Relaxed surfaces of YGe2 (Cmmm)

Miller indices refer to the conventional cell with roughly a = 4.1 Å, b = 30.8 Å, c = 3.9 Å. A slab's termination, or an adsorbate's site, needn't be the most stable one. Unless it was free, the lattice is the bulk crystal's, which may come from another functional.

A (010) slab (16 Ge and 8 Y atoms), relaxed in r2SCAN with the first 10 atoms held:
24
Lattice="5.6673 0 0 0.1431 5.6654 0 0 0 31.2552" pbc="T T F"
Ge 2.834 0 13.185
Ge 0.072 2.833 13.185
Y 0 0 14.118
Y 2.905 2.833 14.118
Ge 1.453 1.416 16.359
Ge 4.286 1.416 16.359
Ge 1.524 4.249 16.359
Ge 4.358 4.249 16.359
Y 0 0 18.601
Y 2.905 2.833 18.601
Ge 0.004 0.003 7.849
Ge 1.465 1.429 9.143
Ge 4.35 4.241 9.134
Y 4.253 1.455 10.479
Y 1.562 4.215 10.479
Ge 1.425 1.389 11.635
Ge 4.39 4.281 11.628
Ge 2.787 0.048 19.663
Ge 0.119 2.785 19.663
Ge 4.361 4.252 21.056
Ge 1.454 1.418 21.382
Y 4.288 1.418 22.205
Y 1.526 4.251 22.205
Ge 4.358 4.25 23.483

A (010) slab (8 Ge and 4 Y atoms), relaxed in r2SCAN:
12
Lattice="3.9564 0 0 0 4.0576 0 0 0 29.7917" pbc="T T F"
Ge 0 0 7.643
Y 1.978 2.029 8.917
Ge 0 0 10.092
Ge 1.978 0 11.638
Y 0 2.029 12.636
Ge 0 0 14.896
Ge 1.978 2.029 14.896
Y 0 2.029 17.155
Ge 1.978 0 18.154
Ge 0 0 19.699
Y 1.978 2.029 20.875
Ge 0 0 22.149

A (170) slab (32 Ge and 16 Y atoms), relaxed in r2SCAN with the first 17 atoms held:
48
Lattice="3.9564 0 0 0 21.3602 0 0 0 27.636" pbc="T T F"
Ge 1.978 2.593 11.708
Ge 0 8.332 12.031
Ge 1.978 20.233 12.303
Ge 0 10.774 12.574
Ge 1.978 16.513 12.898
Y 1.978 13.065 13.251
Ge 0 6.444 13.712
Ge 0 0.222 13.818
Y 0 3.245 13.843
Y 0 18.559 13.793
Ge 0 15.36 13.924
Y 1.978 8.739 14.385
Ge 1.978 5.291 14.738
Ge 0 11.03 15.062
Ge 1.978 1.571 15.333
Ge 0 13.472 15.605
Ge 1.978 19.211 15.928
Ge 0 1.338 7.452
Ge 0 16.42 7.93
Y 0 19.404 8.031
Ge 1.978 0.175 8.401
Y 1.978 3.283 8.573
Ge 0 5.526 8.899
Ge 1.978 17.512 9.181
Ge 0 7.916 9.565
Ge 1.978 13.592 9.848
Ge 0 12.283 10.444
Y 1.978 10.007 10.467
Ge 0 3.83 10.741
Y 0 0.588 10.762
Y 0 15.669 10.816
Ge 0 18.9 10.876
Y 1.978 6.066 11.359
Y 1.978 15.743 16.296
Ge 0 3.033 16.848
Y 0 6.103 16.824
Y 0 21.248 16.839
Ge 0 17.995 16.908
Ge 0 9.556 17.249
Y 1.978 11.822 17.167
Ge 1.978 8.201 17.668
Ge 0 13.911 18.077
Ge 1.978 4.202 18.238
Ge 0 16.305 18.751
Y 1.978 18.576 19.055
Ge 1.978 0.318 19.161
Y 0 2.443 19.567
Ge 0 20.559 20.185

A (131) slab (64 Ge and 32 Y atoms), relaxed in r2SCAN with the first 40 atoms held:
96
Lattice="11.3345 0 0 1.3095 16.5113 0 0 0 26.2493" pbc="T T F"
Y 5.667 13.252 11.179
Y 11.335 13.252 11.179
Ge 1.453 8.052 11.26
Ge 7.12 8.052 11.26
Ge 2.905 3.83 11.602
Ge 8.572 3.83 11.602
Y 4.286 9.27 11.585
Y 9.953 9.27 11.585
Y 5.739 5.054 11.927
Y 11.406 5.054 11.927
Ge 1.453 10.494 11.91
Ge 7.12 10.494 11.91
Y 4.358 1.073 12.333
Y 10.025 1.073 12.333
Ge 2.905 6.273 12.252
Ge 8.572 6.273 12.252
Ge 1.524 1.974 12.573
Ge 7.191 1.974 12.573
Ge 1.453 15.053 13.125
Ge 4.286 15.053 13.125
Ge 7.12 15.053 13.125
Ge 9.953 15.053 13.125
Ge 5.739 11.622 13.676
Ge 11.406 11.622 13.676
Y 2.905 12.523 13.916
Y 8.572 12.523 13.916
Ge 4.358 7.323 13.997
Ge 10.025 7.323 13.997
Ge 5.81 3.101 14.339
Ge 11.478 3.101 14.339
Y 1.524 8.541 14.322
Y 7.191 8.541 14.322
Ge 4.358 9.765 14.648
Ge 10.025 9.765 14.648
Y 2.977 4.325 14.665
Y 8.644 4.325 14.665
Ge 5.81 5.544 14.989
Ge 11.478 5.544 14.989
Y 1.596 0.344 15.07
Y 7.263 0.344 15.07
Ge 4.094 8.628 8.232
Ge 9.762 8.628 8.232
Ge 5.74 12.759 8.177
Ge 11.407 12.759 8.177
Ge 5.856 4.748 8.642
Ge 11.523 4.748 8.642
Y 2.83 13.68 8.58
Y 8.497 13.68 8.58
Ge 4.345 0.651 8.841
Ge 10.012 0.651 8.841
Ge 4.184 11.017 8.818
Ge 9.852 11.017 8.818
Y 1.374 10.004 8.936
Y 7.041 10.004 8.936
Ge 5.824 7.151 9.222
Ge 11.491 7.151 9.222
Y 2.951 5.968 9.31
Y 8.619 5.968 9.31
Ge 4.206 3.114 9.583
Ge 9.874 3.114 9.583
Y 1.404 2.019 9.678
Y 7.071 2.019 9.678
Ge 1.542 15.756 10.369
Ge 4.097 15.809 10.374
Ge 7.21 15.756 10.369
Ge 9.764 15.809 10.374
Ge 2.971 12.072 10.913
Ge 8.638 12.072 10.913
Ge 4.371 1.347 15.272
Ge 10.038 1.347 15.272
Ge 4.479 14.235 15.831
Ge 10.147 14.235 15.831
Ge 1.377 14.241 15.855
Ge 7.044 14.241 15.855
Ge 3.036 10.518 16.626
Ge 8.703 10.518 16.626
Y 5.873 11.508 16.559
Y 11.54 11.508 16.559
Y 4.327 7.568 16.934
Y 9.995 7.568 16.934
Ge 1.475 6.378 17.02
Ge 7.142 6.378 17.02
Ge 3.121 2.48 17.211
Ge 8.788 2.48 17.211
Y 5.908 3.591 17.305
Y 11.575 3.591 17.305
Ge 1.451 8.799 17.519
Ge 7.118 8.799 17.519
Y 5.786 16.308 17.636
Y 11.454 16.308 17.636
Ge 2.977 15.001 17.832
Ge 8.644 15.001 17.832
Ge 3.152 4.824 18.033
Ge 8.819 4.824 18.033
Ge 1.492 0.948 18.258
Ge 7.16 0.948 18.258

A (061) slab (64 Ge and 32 Y atoms), relaxed in r2SCAN with the first 38 atoms held:
96
Lattice="8.1153 0 0 2.0288 19.8859 0 0 0 27.9976" pbc="T T F"
Ge 4.058 5.814 11.975
Ge 8.115 5.814 11.975
Y 4.058 9.181 12.014
Y 8.115 9.181 12.014
Y 4.058 19.323 12.162
Y 8.115 19.323 12.162
Ge 4.058 16.344 12.412
Ge 8.115 16.344 12.412
Y 4.058 13.364 12.661
Y 8.115 13.364 12.661
Y 2.029 3.621 12.809
Y 6.086 3.621 12.809
Ge 2.029 6.988 12.848
Ge 6.086 6.988 12.848
Ge 4.058 1.424 13.641
Ge 8.115 1.424 13.641
Ge 2.029 11.435 13.691
Ge 6.086 11.435 13.691
Ge 2.029 15.163 13.999
Ge 6.086 15.163 13.999
Ge 2.029 18.891 14.306
Ge 6.086 18.891 14.306
Ge 2.029 9.016 14.357
Ge 6.086 9.016 14.357
Ge 4.058 3.452 15.149
Ge 8.115 3.452 15.149
Y 4.058 6.819 15.188
Y 8.115 6.819 15.188
Y 4.058 16.961 15.337
Y 8.115 16.961 15.337
Ge 4.058 13.982 15.586
Ge 8.115 13.982 15.586
Y 4.058 11.003 15.835
Y 8.115 11.003 15.835
Y 2.029 1.26 15.984
Y 6.086 1.26 15.984
Ge 2.029 4.626 16.023
Ge 6.086 4.626 16.023
Ge 2.029 13.793 8.003
Ge 6.088 13.787 8.032
Ge 8.122 4.341 8.09
Ge 4.061 4.28 8.238
Ge 8.119 8.242 8.629
Ge 4.054 8.263 8.605
Ge 4.167 18.572 8.823
Ge 8.008 18.572 8.83
Ge 8.115 0.064 8.902
Y 2.03 2.221 9.02
Y 6.088 2.232 9.031
Y 4.058 11.781 8.967
Y 8.115 11.778 8.967
Ge 2.026 9.48 9.344
Ge 6.091 9.491 9.274
Y 4.049 15.599 9.437
Y 8.126 15.6 9.438
Y 2.061 6.185 9.681
Y 6.054 6.182 9.692
Ge 4.057 0.102 9.987
Ge 8.116 3.902 10.444
Ge 2.03 13.619 10.45
Ge 6.086 13.619 10.483
Ge 2.031 17.685 10.515
Ge 4.04 3.657 10.626
Ge 6.085 17.351 10.851
Ge 8.122 1.502 11.173
Ge 6.085 11.231 11.193
Ge 2.03 11.26 11.194
Ge 6.079 8.938 16.824
Ge 2.03 19.095 16.805
Ge 6.085 19.066 16.804
Ge 2.03 12.975 17.147
Ge 2.046 6.783 17.372
Ge 6.084 12.641 17.483
Ge 2.029 16.707 17.515
Ge 6.086 16.707 17.548
Ge 6.086 6.538 17.554
Ge 2.029 10.338 18.01
Y 4.025 4.255 18.317
Y 8.148 4.258 18.305
Y 4.066 14.727 18.56
Y 8.105 14.726 18.559
Ge 8.11 0.949 18.723
Ge 4.061 0.96 18.654
Y 4.057 8.219 18.978
Y 8.114 8.208 18.966
Y 4.057 18.545 19.03
Y 8.116 18.548 19.031
Ge 6.086 10.376 19.096
Ge 3.948 11.754 19.175
Ge 8.223 11.753 19.168
Ge 2.032 2.177 19.392
Ge 6.083 2.198 19.369
Ge 2.026 6.16 19.759
Ge 6.08 6.099 19.908
Ge 2.028 16.539 19.966
Ge 6.086 16.533 19.994
